Relaxed crystal structures

SmGaGe (P3m1), relaxed in r2SCAN:
{"group": "P3m1", "cell": {"a": 4.152, "c": 4.369}, "sites": [["Sm", "1a", 0, 0, 0], ["Ga", "1b", "1/3", "2/3", 0.4102], ["Ge", "1c", "2/3", "1/3", 0.5709]]}

PtGeSe (Pca21), relaxed in HSEsol:
{"group": "Pca2_1", "cell": {"a": 5.978, "b": 6.026, "c": 5.952}, "sites": [["Pt", "4a", -0.0075, 0.2567, 0], ["Ge", "4a", 0.1189, 0.6246, 0.1215], ["Se", "4a", 0.1165, 0.1367, 0.3878]]}
